Relaxed crystal structures

NaAlSeS (Ima2), relaxed in r2SCAN+rVV10:
{"group": "Ima2", "cell": {"a": 6.167, "b": 7.411, "c": 7.403}, "sites": [["Na", "4a", 0, 0, 0.985], ["Al", "4a", 0, 0, 0.4934], ["S", "4b", 0.25, 0.1612, 0.6516], ["Se", "4b", 0.25, 0.8267, 0.3151]]}

KNa2SbS4 (I-42m), relaxed in r2SCAN+rVV10:
{"group": "I-42m", "cell": {"a": 7.112, "c": 7.703}, "sites": [["K", "2b", 0, 0, 0.5], ["Na", "4c", 0, 0.5, 0], ["Sb", "2a", 0, 0, 0], ["S", "8i", 0.1946, 0.1946, 0.1686]]}

NaGaSeS (Ima2), relaxed in r2SCAN+rVV10:
{"group": "Ima2", "cell": {"a": 6.221, "b": 7.399, "c": 7.371}, "sites": [["Na", "4a", 0, 0, 0.985], ["Ga", "4a", 0, 0, 0.4938], ["S", "4b", 0.25, 0.1636, 0.6558], ["Se", "4b", 0.25, 0.8251, 0.3139]]}

NaGaS2 (I4/mcm), relaxed in r2SCAN+rVV10:
{"group": "I4/mcm", "cell": {"a": 7.19, "c": 6.094}, "sites": [["Na", "4a", 0, 0, 0.25], ["Ga", "4b", 0, 0.5, 0.25], ["S", "8h", 0.169, 0.669, 0]]}

NaGaTeS (Ima2), relaxed in r2SCAN+rVV10:
{"group": "Ima2", "cell": {"a": 6.412, "b": 8.252, "c": 7.498}, "sites": [["Na", "4a", 0, 0, 0.98], ["Ga", "4a", 0, 0, 0.5199], ["S", "4b", 0.25, 0.1403, 0.682], ["Te", "4b", 0.25, 0.8297, 0.317]]}

NaGaTeS (Cc), relaxed in r2SCAN+rVV10:
{"group": "Ia", "cell": {"a": 6.349, "b": 9.14, "c": 7.301, "beta": 96.4}, "sites": [["Na", "4a", 0.04, 0.1132, 0.995], ["Ga", "4a", -0.0488, -0.0076, 0.4901], ["S", "4a", 0.2154, 0.1218, 0.6613], ["Te", "4a", 0.1841, 0.8435, 0.2798]]}

NaGaSeS (Fmmm), relaxed in r2SCAN+rVV10:
{"group": "Fmmm", "cell": {"a": 10.324, "b": 10.546, "c": 6.237}, "sites": [["Na", "8f", 0.25, 0.25, 0.25], ["Ga", "8i", 0, 0, 0.2426], ["S", "8g", 0.1675, 0, 0], ["Se", "8h", 0, 0.3275, 0]]}

NaAlSeS (Cc), relaxed in r2SCAN+rVV10:
{"group": "Cc", "cell": {"a": 9.111, "b": 9.162, "c": 6.566, "beta": 136.03}, "sites": [["Na", "4a", 0, 0.1172, 0], ["Al", "4a", 0.5193, 0.1306, 0.0046], ["S", "4a", 0.8603, 0.1594, 0.2554], ["Se", "4a", 0.9222, 0.5963, 0.2556]]}

NaAlSeS (Pna21), relaxed in r2SCAN+rVV10:
{"group": "Pna2_1", "cell": {"a": 6.772, "b": 9.166, "c": 6.27}, "sites": [["Na", "4a", 0.0729, 0.6251, 0.993], ["Al", "4a", 0.0592, 0.1203, 0.0526], ["S", "4a", 0.0312, 0.0933, 0.4085], ["Se", "4a", 0.3986, 0.1574, 0.9562]]}
